Relaxed structures from a DFT study of interstitial H in amorphous In-Ga-Zn oxide (In:Ga:Zn = 3:1:1)

They can include metastable forms and reference structures, such as a clean host or a free molecule. Learned potentials proposed many of the starting structures, and made any amorphous part.

A periodic cell (Ga14HIn42O98Zn14, charge +1), relaxed in r2SCAN:
169
Lattice="13.0071 0 0 0 13.0071 0 0 0 13.0071" pbc="T T T"
O 3.151 5.78 0.013
O 2.288 8.454 0.023
O 11.811 0.58 0.207
O 3.646 11.153 0.18
O 8.187 8.366 0.312
O 6.443 10.526 0.31
Zn 11.557 10.044 0.356
O 10.338 5.734 0.464
Ga 4.999 6.031 0.517
Ga 11.683 7.015 0.644
O 6.911 5.508 0.737
Ga 1.787 6.812 0.691
Zn 8.409 10.351 0.682
O 8.804 0.697 0.85
Ga 8.06 2.332 0.838
In 3.246 3.467 0.866
In 1.842 10.29 0.938
In 12.568 2.326 1.013
O 1.155 3.725 0.985
O 5.397 7.725 1.241
O 1.583 12.582 1.231
Ga 3.221 0.424 1.389
Ga 5.069 10.989 1.385
H 11.634 12.405 1.416
O 6.293 2.308 1.457
O 12.254 8.623 1.492
O 4.472 4.816 1.983
In 7.45 7.289 1.97
O 11.808 11.59 1.952
O 4.78 12.689 2.136
O 8.6 3.449 2.281
O 11.722 3.638 2.363
In 6.517 4.235 2.378
In 10.092 5.013 2.428
O 8.84 11.22 2.414
O 3.459 2.011 2.54
O 1.771 6.596 2.499
Zn 9.017 0.177 2.654
O 11.903 6.368 2.662
In 0.423 4.918 2.87
O 4.492 10.136 2.889
O 1.272 10.155 2.877
O 0.304 1.534 3.085
O 9.101 6.726 3.059
In 5.56 1.378 3.207
In 0.566 12.194 3.189
Ga 12.292 8.093 3.258
Zn 10.58 11.005 3.414
In 3.496 5.853 3.498
O 6.342 6.078 3.474
O 7.475 8.957 3.527
O 10.178 1.188 3.849
Ga 2.05 1.866 3.794
O 2.114 4.099 3.811
O 2.388 12.965 3.824
O 7.317 0.304 3.94
O 10.968 9.201 4.043
In 5.483 8.683 4.139
In 7.563 11.088 4.125
In 11.794 2.617 4.232
Zn 2.133 9.028 4.209
O 6.522 3.165 4.271
In 8.605 2.6 4.389
O 3.638 7.786 4.44
In 3.966 11.693 4.361
O 9.993 4.166 4.495
In 9.243 8.102 4.58
O 12.17 11.741 4.718
O 0.342 8.168 4.809
O 12.634 4.55 4.993
O 4.847 0.592 5.118
O 9.325 11.515 5.139
O 5.777 10.608 5.185
O 4.186 5.247 5.363
In 6.281 5.219 5.351
O 2.677 10.471 5.396
Zn 10.766 13.001 5.456
O 1.94 2.086 5.619
Ga 10.992 5.184 5.69
In 12.386 9.93 5.7
O 10.589 6.974 5.788
In 2.083 4.304 5.935
O 6.097 7.42 5.892
In 6.815 0.71 6.144
O 11.814 1.7 6.09
O 8.618 1.731 6.286
O 8.593 8.997 6.417
O 1.953 6.355 6.529
In 3.936 7.064 6.57
In 3.625 1.331 6.755
Ga 0.561 7.432 6.837
O 7.093 4.37 6.986
Zn 5.443 10.615 7.141
Zn 0.406 1.89 7.152
Ga 7.284 7.915 7.204
O 0.7 9.202 7.21
In 9.095 11.132 7.224
O 3.584 3.496 7.281
O 10.495 4.459 7.331
O 11.005 9.991 7.263
In 2.383 10.492 7.446
O 7.035 12.035 7.392
O 10.523 12.752 7.493
In 10.294 1.918 7.629
O 0.811 3.933 7.622
O 4.048 12.017 7.637
O 5.586 1.609 7.674
In 10.328 7.962 7.697
O 3.791 8.892 7.716
O 0.883 11.92 7.925
O 8.503 6.834 8.041
O 12.284 6.827 8.073
O 2.039 1.43 8.219
In 5.445 3.913 8.24
O 5.035 6.159 8.215
Zn 11.998 11.613 8.188
O 6.37 9.145 8.27
In 8.524 4.818 8.548
In 12.124 4.558 8.626
O 12.071 2.335 8.862
In 2.261 3.341 9.02
In 5.629 12.961 9.003
O 9.362 2.978 9.141
O 8.829 10.767 9.28
In 4.809 7.877 9.353
In 1.877 12.886 9.535
Ga 7.235 10.057 9.69
O 6.931 4.003 9.787
O 10.366 8.388 9.768
O 4.18 3.376 9.888
O 3.03 6.898 10.127
O 11.976 11.085 10.053
O 5.907 11.22 10.124
O 2.197 10.9 10.278
O 3.874 0.189 10.364
In 12.149 7.405 10.376
In 8.236 2.037 10.54
O 11.866 5.358 10.514
O 0.82 8.584 10.531
Zn 10.257 10.39 10.512
O 6.449 1.086 10.643
Ga 0.469 10.379 10.739
In 11.774 1.601 10.801
O 1.766 4.203 10.811
O 7.342 8.6 10.78
O 9.886 0.762 10.899
O 8.899 5.682 10.899
O 0.603 0.633 10.978
In 3.69 5.149 11.036
O 4.308 9.066 11.094
Ga 2.537 8.262 11.209
In 4.115 11.214 11.172
In 4.718 1.957 11.403
In 9.153 7.67 11.5
O 5.514 6.459 11.641
In 7.043 4.9 11.678
Zn 10.336 4.629 11.854
Zn 0.288 4.551 11.953
O 11.791 3.235 12.168
O 11.131 8.101 12.189
O 8.338 3.243 12.277
O 4.894 3.873 12.393
In 6.063 8.595 12.433
O 9.958 10.857 12.492
O 0.286 10.735 12.56
Zn 0.476 12.732 12.642
Zn 9.98 12.844 12.586
O 3.361 1.54 12.929
O 0.234 6.293 12.884

A periodic cell (Ga14HIn42O98Zn14, charge +1), relaxed in HSE06:
169
Lattice="13.0071 0 0 0 13.0071 0 0 0 13.0071" pbc="T T T"
O 3.162 5.793 0.031
O 2.276 8.459 0.029
O 11.833 0.607 0.232
O 3.666 11.144 0.169
O 8.192 8.352 0.315
O 6.441 10.508 0.306
Zn 11.561 10.059 0.362
O 10.368 5.719 0.488
Ga 5.014 6.015 0.523
Ga 11.686 7.014 0.635
O 6.914 5.487 0.741
Ga 1.796 6.813 0.706
Zn 8.405 10.345 0.675
Ga 8.049 2.333 0.84
O 8.802 0.706 0.853
In 3.252 3.464 0.887
In 1.865 10.311 0.915
In 12.571 2.353 1.02
O 1.17 3.716 1.019
O 5.423 7.71 1.233
O 1.602 12.588 1.228
Ga 3.228 0.439 1.388
Ga 5.08 11 1.377
H 11.649 12.425 1.43
O 6.293 2.301 1.482
O 12.188 8.615 1.506
O 4.475 4.817 2.001
In 7.456 7.275 1.968
O 11.813 11.608 1.956
O 4.778 12.698 2.129
O 8.603 3.447 2.277
O 11.722 3.633 2.38
In 6.522 4.223 2.381
In 10.092 5.012 2.439
O 8.838 11.216 2.421
O 1.766 6.585 2.505
O 3.447 2.005 2.558
Zn 8.993 0.177 2.658
O 11.909 6.348 2.679
O 1.3 10.169 2.842
In 0.418 4.913 2.891
O 4.532 10.161 2.893
O 9.119 6.742 3.041
O 0.301 1.532 3.107
In 5.563 1.371 3.217
In 0.575 12.178 3.182
Ga 12.25 8.071 3.262
Zn 10.581 10.991 3.404
In 3.475 5.845 3.496
O 6.402 6.04 3.475
O 7.467 8.948 3.54
Ga 2.041 1.839 3.808
O 2.1 4.123 3.841
O 2.376 12.949 3.845
O 7.302 0.282 3.946
O 10.169 1.189 3.854
O 10.938 9.186 4.049
In 7.576 11.081 4.128
In 11.785 2.609 4.237
In 5.482 8.708 4.152
Zn 2.128 9.027 4.189
O 6.529 3.143 4.265
In 3.977 11.7 4.349
In 8.605 2.599 4.387
O 3.654 7.782 4.411
O 9.969 4.167 4.497
In 9.218 8.088 4.584
O 12.179 11.717 4.708
O 0.326 8.183 4.782
O 12.599 4.529 5.002
O 4.842 0.591 5.123
O 9.322 11.502 5.149
O 5.798 10.62 5.18
In 6.265 5.215 5.337
O 4.183 5.253 5.353
O 2.733 10.45 5.376
Zn 10.775 12.987 5.446
O 1.96 2.095 5.628
Ga 10.97 5.18 5.689
In 12.347 9.904 5.68
O 10.56 6.967 5.788
In 2.094 4.308 5.948
O 6.086 7.422 5.884
In 6.812 0.718 6.147
O 11.809 1.701 6.097
O 8.614 1.72 6.269
O 8.578 8.979 6.425
O 1.945 6.361 6.499
In 3.928 7.066 6.541
In 3.633 1.356 6.759
Ga 0.57 7.446 6.839
O 7.052 4.369 6.969
Zn 5.493 10.671 7.131
Zn 0.408 1.917 7.154
Ga 7.259 7.911 7.211
O 0.699 9.219 7.161
In 9.105 11.126 7.223
O 3.588 3.508 7.293
O 10.486 4.496 7.349
O 10.996 9.968 7.254
In 2.395 10.491 7.403
O 7.053 12.056 7.392
O 10.541 12.73 7.489
In 10.289 1.873 7.627
O 0.825 3.939 7.638
O 5.572 1.597 7.668
In 10.3 7.948 7.69
O 3.717 8.843 7.716
O 4.059 11.994 7.652
O 8.479 6.818 8.032
O 0.916 11.894 7.951
O 12.288 6.845 8.058
O 2.048 1.434 8.228
O 5.013 6.18 8.196
Zn 12.022 11.572 8.186
In 5.432 3.961 8.256
O 6.337 9.143 8.272
In 8.504 4.793 8.488
In 12.127 4.571 8.607
O 12.036 2.364 8.864
In 2.277 3.34 9.025
In 5.617 12.975 9.01
O 9.27 2.926 9.061
In 4.745 7.885 9.322
O 8.814 10.752 9.262
In 1.893 12.881 9.538
Ga 7.217 10.054 9.684
O 6.928 4.081 9.773
O 10.356 8.374 9.751
O 4.189 3.392 9.894
O 11.981 11.044 10.047
O 5.912 11.239 10.126
O 3.031 6.881 10.163
In 12.144 7.426 10.345
O 2.196 10.924 10.338
O 3.879 0.189 10.371
In 8.244 2.03 10.546
O 11.904 5.379 10.488
O 0.824 8.583 10.536
Zn 10.245 10.398 10.501
O 6.44 1.123 10.622
In 11.796 1.625 10.8
O 1.787 4.188 10.812
O 7.363 8.628 10.8
Ga 0.476 10.376 10.754
O 9.913 0.8 10.914
O 8.926 5.696 10.942
O 0.588 0.614 10.958
In 3.692 5.142 11.068
O 4.31 9.058 11.08
Ga 2.536 8.257 11.224
In 4.125 11.209 11.166
In 4.715 1.968 11.405
In 9.157 7.682 11.5
In 7.075 4.924 11.675
O 5.527 6.442 11.66
Zn 0.309 4.574 11.938
Zn 10.391 4.677 11.85
O 11.819 3.248 12.159
O 11.138 8.077 12.163
O 8.28 3.221 12.266
O 4.859 3.865 12.412
In 6.071 8.578 12.43
O 9.961 10.867 12.49
O 0.289 10.738 12.57
Zn 0.475 12.74 12.645
Zn 9.996 12.866 12.597
O 3.377 1.55 12.937
O 0.246 6.29 12.907

A periodic cell (Ga14HIn42O98Zn14, charge +1), relaxed in r2SCAN:
169
Lattice="13.0071 0 0 0 13.0071 0 0 0 13.0071" pbc="T T T"
O 11.825 0.722 0.012
O 3.142 5.802 0.023
O 2.296 8.493 0.014
O 3.651 11.258 0.215
O 8.161 8.357 0.276
O 6.426 10.516 0.319
O 10.304 5.752 0.485
Ga 4.991 6.025 0.52
Ga 11.626 7.073 0.634
Zn 11.524 10.33 0.614
O 6.911 5.503 0.723
Ga 1.793 6.852 0.703
Zn 8.409 10.34 0.684
O 8.938 0.658 0.79
Ga 8.058 2.217 0.827
In 3.236 3.452 0.893
In 12.579 2.374 1.003
O 1.167 3.759 1.004
In 1.866 10.314 0.954
O 5.396 7.715 1.243
O 1.564 12.585 1.246
Ga 3.234 0.371 1.349
Ga 5.071 10.975 1.411
O 6.295 2.24 1.464
O 12.043 8.689 1.53
O 4.48 4.797 1.984
In 7.451 7.287 1.962
O 11.587 11.757 2.087
Zn 10.02 0.004 2.204
O 8.617 3.391 2.21
O 4.765 12.661 2.219
In 6.538 4.206 2.334
O 11.725 3.658 2.368
In 10.085 5 2.438
O 8.881 11.229 2.372
O 1.792 6.661 2.511
O 3.404 1.959 2.558
O 11.908 6.384 2.659
In 0.425 4.962 2.89
O 1.183 10.11 2.858
O 4.407 10.098 2.863
O 9.11 6.729 3.04
O 0.267 1.541 3.076
In 0.429 12.18 3.126
In 5.497 1.409 3.237
Ga 12.261 8.1 3.273
In 3.522 5.864 3.499
O 6.392 6.034 3.453
O 7.478 8.993 3.498
Zn 10.553 10.89 3.534
O 10.263 1.111 3.83
Ga 2.005 1.74 3.804
O 2.122 4.195 3.826
O 2.261 12.875 3.876
In 7.605 11.254 4.01
O 7.274 0.436 4.09
In 8.573 2.362 4.149
In 5.503 8.744 4.142
In 11.78 2.635 4.243
O 6.524 3.16 4.229
Zn 2.137 8.994 4.161
O 10.964 9.139 4.176
In 3.915 11.687 4.334
O 3.682 7.785 4.438
O 9.91 4.043 4.485
In 9.175 8.087 4.585
O 0.35 8.13 4.819
O 12.232 11.713 4.816
O 12.556 4.552 4.996
O 4.729 0.599 5.119
O 5.82 10.709 5.113
O 9.324 11.537 5.157
In 6.337 5.178 5.324
O 4.245 5.236 5.369
O 2.74 10.382 5.394
Zn 10.853 12.953 5.476
O 1.92 2.102 5.603
Ga 10.882 5.113 5.68
O 10.453 6.891 5.788
In 12.44 9.905 5.752
In 2.137 4.305 5.929
O 6.146 7.417 5.859
In 6.692 0.653 6.138
O 11.799 1.702 6.116
O 8.436 1.987 6.324
O 8.605 8.993 6.45
O 2.001 6.34 6.528
H 7.993 2.838 6.635
In 3.982 7.062 6.552
In 3.586 1.327 6.776
Ga 0.586 7.396 6.787
O 7.138 4.261 6.97
Zn 0.418 1.924 7.126
Zn 5.476 10.634 7.091
Ga 7.276 7.914 7.216
O 0.737 9.152 7.231
In 9.099 11.103 7.226
O 3.583 3.478 7.296
O 11.022 9.995 7.287
O 10.472 4.427 7.363
In 2.411 10.446 7.434
O 7.047 12.05 7.412
O 10.506 12.764 7.493
O 0.831 3.93 7.601
O 4.062 11.984 7.642
O 5.563 1.594 7.678
In 10.371 1.899 7.706
In 10.313 7.944 7.659
O 3.806 8.853 7.73
O 0.901 11.856 7.949
O 12.282 6.82 8.011
O 8.472 6.828 8.065
O 2.011 1.411 8.22
In 5.429 3.931 8.247
O 5.103 6.166 8.195
O 6.368 9.178 8.243
Zn 12 11.585 8.219
In 12.152 4.604 8.587
In 8.515 4.841 8.619
O 12.083 2.396 8.923
O 9.191 2.899 9.023
In 2.237 3.32 9.041
In 5.623 12.945 9.019
O 8.832 10.771 9.291
In 4.836 7.869 9.366
In 1.885 12.843 9.537
O 10.339 8.381 9.717
Ga 7.237 10.054 9.685
O 6.884 4.039 9.786
O 4.157 3.38 9.895
O 3.044 6.917 10.127
O 11.972 11.092 10.091
O 5.928 11.223 10.158
In 12.137 7.435 10.338
O 3.875 0.181 10.357
O 2.185 10.892 10.397
In 8.241 1.982 10.546
O 11.884 5.392 10.476
O 0.806 8.601 10.55
Zn 10.266 10.334 10.522
O 6.433 1.077 10.647
O 7.303 8.559 10.734
O 9.94 0.776 10.779
O 1.75 4.234 10.807
Ga 0.441 10.384 10.829
In 11.841 1.647 10.876
O 8.898 5.632 10.88
O 0.671 0.65 10.976
In 3.674 5.158 11.052
O 4.32 9.078 11.104
Ga 2.537 8.296 11.192
In 4.133 11.222 11.2
In 4.712 1.962 11.4
In 9.125 7.646 11.461
O 5.506 6.445 11.641
In 7.026 4.86 11.694
Zn 10.388 4.702 11.852
Zn 0.293 4.638 11.957
O 11.089 8.025 12.113
O 11.805 3.336 12.178
O 8.248 3.166 12.272
O 4.869 3.867 12.407
In 6.063 8.58 12.431
Zn 10.022 12.809 12.423
O 9.954 10.849 12.48
O 0.249 10.763 12.642
Zn 0.465 12.758 12.655
O 3.378 1.531 12.939
O 0.218 6.348 12.931

A periodic cell (Ga14HIn42O98Zn14, charge +1), relaxed in HSE06:
169
Lattice="13.0071 0 0 0 13.0071 0 0 0 13.0071" pbc="T T T"
O 11.857 0.763 0.021
O 3.155 5.816 0.034
O 2.285 8.493 0.021
O 3.663 11.231 0.197
O 8.168 8.341 0.281
O 6.425 10.501 0.314
O 10.33 5.74 0.505
Ga 5.006 6.014 0.525
Ga 11.633 7.069 0.628
Zn 11.531 10.338 0.62
O 6.915 5.481 0.727
Ga 1.799 6.848 0.717
Zn 8.405 10.338 0.677
O 8.952 0.673 0.793
Ga 8.052 2.218 0.83
In 3.242 3.453 0.91
In 1.879 10.328 0.932
In 12.586 2.41 1.011
O 1.187 3.752 1.056
O 5.424 7.701 1.236
O 1.579 12.593 1.242
Ga 3.231 0.396 1.361
Ga 5.076 10.986 1.395
O 6.3 2.232 1.486
O 12.009 8.678 1.538
O 4.48 4.802 2
In 7.46 7.273 1.961
O 11.581 11.762 2.095
Zn 10.002 0.007 2.224
O 8.616 3.387 2.212
O 4.758 12.672 2.201
In 6.537 4.194 2.335
O 11.722 3.654 2.388
In 10.084 4.997 2.447
O 8.869 11.227 2.382
O 1.786 6.653 2.516
O 3.393 1.96 2.58
O 11.912 6.367 2.672
O 1.209 10.13 2.827
In 0.418 4.958 2.916
O 4.448 10.123 2.865
O 9.124 6.736 3.032
O 0.257 1.54 3.104
In 0.428 12.166 3.116
In 5.498 1.4 3.244
Ga 12.226 8.079 3.273
In 3.501 5.864 3.498
O 6.446 5.999 3.454
O 7.475 8.977 3.509
Zn 10.545 10.874 3.526
O 10.248 1.116 3.849
Ga 1.993 1.711 3.818
O 2.104 4.234 3.867
O 2.25 12.858 3.878
In 7.612 11.252 4.022
O 7.259 0.421 4.098
In 5.506 8.764 4.147
Zn 2.133 9 4.144
In 8.56 2.365 4.151
O 6.515 3.143 4.221
O 10.936 9.121 4.174
In 11.762 2.631 4.255
In 3.921 11.691 4.318
O 3.698 7.786 4.41
O 9.887 4.039 4.491
In 9.152 8.073 4.589
O 0.336 8.145 4.796
O 12.235 11.693 4.807
O 12.512 4.534 5.011
O 4.717 0.591 5.119
O 5.837 10.715 5.107
O 9.322 11.524 5.165
In 6.323 5.169 5.311
O 4.244 5.248 5.358
O 2.783 10.372 5.375
Zn 10.863 12.943 5.476
O 1.943 2.11 5.608
Ga 10.85 5.107 5.687
In 12.401 9.883 5.73
O 10.417 6.883 5.793
In 2.161 4.317 5.949
O 6.138 7.422 5.852
In 6.683 0.645 6.137
O 11.792 1.707 6.135
O 8.419 1.965 6.303
O 1.999 6.353 6.511
In 3.981 7.072 6.521
O 8.59 8.98 6.458
H 7.994 2.8 6.641
In 3.598 1.351 6.775
Ga 0.593 7.413 6.782
O 7.103 4.271 6.959
Zn 0.433 1.949 7.111
Zn 5.507 10.667 7.086
Ga 7.254 7.908 7.224
O 0.735 9.174 7.185
In 9.106 11.094 7.225
O 3.596 3.492 7.305
O 11.014 9.972 7.276
O 10.458 4.467 7.393
In 2.417 10.453 7.395
O 7.058 12.057 7.409
O 10.524 12.74 7.494
O 0.849 3.937 7.617
O 5.549 1.572 7.667
In 10.383 1.85 7.738
In 10.287 7.931 7.655
O 3.749 8.824 7.72
O 4.07 11.96 7.656
O 12.286 6.837 7.99
O 0.93 11.845 7.96
O 8.452 6.817 8.064
O 2.026 1.419 8.223
O 5.08 6.191 8.178
Zn 12.027 11.542 8.216
In 5.426 3.982 8.259
O 6.339 9.168 8.253
In 12.16 4.62 8.567
In 8.508 4.823 8.577
O 12.051 2.432 8.941
O 9.093 2.838 8.937
In 2.259 3.32 9.045
In 5.61 12.953 9.023
In 4.769 7.879 9.334
O 8.818 10.758 9.276
In 1.899 12.844 9.533
O 10.335 8.37 9.705
Ga 7.22 10.053 9.682
O 6.888 4.109 9.774
O 4.174 3.394 9.897
O 11.978 11.048 10.081
O 3.043 6.896 10.159
O 5.925 11.235 10.157
In 12.135 7.459 10.312
O 3.877 0.18 10.363
O 11.927 5.418 10.449
O 2.183 10.915 10.427
In 8.246 1.975 10.543
Zn 10.254 10.344 10.513
O 6.424 1.106 10.623
O 0.812 8.599 10.557
O 9.964 0.819 10.791
O 1.78 4.208 10.813
O 7.332 8.59 10.761
Ga 0.451 10.382 10.838
In 11.866 1.674 10.89
O 8.923 5.638 10.902
O 0.655 0.629 10.95
In 3.684 5.15 11.078
O 4.319 9.066 11.089
Ga 2.537 8.28 11.212
In 4.133 11.212 11.189
In 4.71 1.968 11.402
In 9.129 7.65 11.459
In 7.057 4.878 11.692
O 5.521 6.428 11.659
Zn 10.438 4.747 11.848
Zn 0.313 4.67 11.922
O 11.093 7.995 12.094
O 11.838 3.359 12.172
O 8.194 3.14 12.26
O 4.839 3.857 12.423
In 6.073 8.565 12.428
Zn 10.04 12.834 12.429
O 9.959 10.865 12.48
O 0.252 10.771 12.646
Zn 0.474 12.77 12.652
O 0.229 6.343 12.947
O 3.394 1.542 12.951

A periodic cell (Ga14HIn42O98Zn14, charge +1), relaxed in r2SCAN:
169
Lattice="13.0071 0 0 0 13.0071 0 0 0 13.0071" pbc="T T T"
O 3.163 5.814 0.032
O 8.071 8.351 0.223
O 11.68 0.744 0.339
Zn 8.121 10.318 0.331
O 3.628 11.409 0.322
O 10.34 5.7 0.47
Ga 5.009 5.948 0.535
Ga 11.627 7.048 0.622
Zn 11.402 10.241 0.589
O 6.944 5.464 0.725
Ga 1.811 6.874 0.678
Ga 8.058 2.153 0.87
In 3.273 3.404 0.93
In 1.837 10.359 0.896
O 8.858 0.508 0.959
In 12.686 2.447 0.982
O 1.225 3.821 0.979
O 5.401 7.659 1.228
Ga 3.244 0.279 1.29
O 1.485 12.612 1.261
Ga 5.237 11.045 1.396
O 6.298 2.226 1.485
O 12.024 8.666 1.509
H 7.86 12.326 1.653
In 7.459 7.278 1.937
O 7.531 11.422 1.921
Zn 10.552 0.374 1.997
O 4.513 4.76 2.007
O 11.459 11.636 2.115
O 8.66 3.329 2.229
O 4.784 12.68 2.246
O 11.787 3.683 2.363
In 6.592 4.184 2.359
In 10.1 4.98 2.431
O 1.807 6.695 2.489
O 3.408 1.927 2.558
O 11.913 6.39 2.649
O 1.193 10.103 2.817
O 4.581 10.106 2.815
In 0.451 5.011 2.907
O 9.141 6.747 2.992
O 0.305 1.531 3.071
In 0.464 12.143 3.146
In 5.497 1.414 3.278
Ga 12.252 8.111 3.255
O 6.429 6.039 3.448
In 3.532 5.866 3.479
O 7.544 9.037 3.484
Zn 10.64 11.004 3.688
O 10.393 1.144 3.761
Ga 2.038 1.688 3.814
O 2.136 4.217 3.819
O 2.285 12.835 3.895
In 7.486 11.291 4.039
O 7.277 0.452 4.093
In 5.55 8.709 4.117
Zn 2.136 8.975 4.127
In 8.644 2.342 4.221
In 11.866 2.673 4.247
O 10.968 9.165 4.151
O 6.565 3.166 4.256
In 3.962 11.666 4.31
O 3.699 7.791 4.402
O 9.955 4.071 4.459
In 9.187 8.102 4.559
O 0.352 8.135 4.792
O 12.252 11.733 4.84
O 12.593 4.597 5.005
O 9.304 11.5 5.006
O 5.783 10.645 5.143
O 4.771 0.586 5.151
O 4.252 5.228 5.35
In 6.348 5.161 5.317
O 2.701 10.396 5.34
Zn 10.851 0.042 5.473
O 1.943 2.078 5.61
Ga 10.902 5.142 5.655
O 10.465 6.916 5.766
O 6.153 7.407 5.842
In 12.455 9.886 5.75
In 2.161 4.282 5.923
O 11.856 1.721 6.099
In 6.818 0.795 6.189
O 8.708 1.699 6.225
O 8.608 9.002 6.44
O 2.004 6.331 6.496
In 3.984 7.055 6.508
In 3.597 1.266 6.793
Ga 0.6 7.386 6.792
O 7.085 4.348 7.014
Zn 5.509 10.68 7.095
Zn 0.426 1.905 7.177
Ga 7.284 7.903 7.199
O 0.746 9.147 7.218
In 9.104 11.126 7.178
O 3.594 3.441 7.292
O 10.479 4.432 7.323
O 11.02 9.994 7.263
O 7.077 12.053 7.348
In 2.415 10.473 7.383
O 10.544 12.734 7.457
In 10.306 1.959 7.597
O 0.853 3.93 7.604
In 10.31 7.947 7.643
O 4.051 12.01 7.611
O 5.585 1.604 7.717
O 3.751 8.847 7.678
O 12.283 6.815 8.001
O 8.484 6.823 8.062
O 0.932 11.8 8.1
In 5.43 3.931 8.248
O 5.036 6.161 8.199
O 6.336 9.152 8.203
Zn 12.004 11.589 8.222
O 2.018 1.373 8.28
In 12.153 4.597 8.559
In 8.519 4.804 8.556
O 12.081 2.369 8.841
In 2.268 3.314 9.026
In 5.607 12.947 9.013
O 9.368 2.967 9.141
In 4.746 7.888 9.297
O 8.808 10.757 9.251
Ga 7.215 10.023 9.634
O 10.337 8.374 9.705
In 1.883 12.847 9.677
O 6.927 3.941 9.801
O 4.179 3.395 9.909
O 5.879 11.182 10.035
O 2.984 6.92 10.141
O 11.92 11.121 10.109
In 12.129 7.434 10.343
O 3.894 0.163 10.401
In 8.192 2.035 10.494
O 11.886 5.383 10.459
O 0.756 8.658 10.515
Zn 10.234 10.316 10.463
O 6.445 1.024 10.683
O 7.295 8.539 10.695
O 2.172 10.95 10.66
In 11.756 1.68 10.773
O 1.759 4.205 10.798
O 9.888 0.79 10.852
O 8.888 5.606 10.891
Ga 0.394 10.434 10.864
O 4.267 9.074 11.036
O 0.518 0.623 11.061
In 3.656 5.169 11.06
Ga 2.484 8.35 11.151
In 4.247 11.216 11.33
In 4.723 1.959 11.406
In 9.095 7.624 11.416
O 5.51 6.38 11.632
In 7.045 4.803 11.708
Zn 10.399 4.677 11.825
Zn 0.305 4.658 11.918
O 11.842 3.296 12.14
O 11.044 8.019 12.116
O 8.259 3.09 12.31
In 5.953 8.441 12.336
O 4.876 3.86 12.426
Zn 9.856 12.781 12.424
O 9.819 10.831 12.47
O 0.115 10.769 12.683
Zn 0.271 12.757 12.744
O 3.379 1.514 12.936
O 0.233 6.375 12.884
O 6.117 10.506 12.876
O 2.28 8.532 12.99
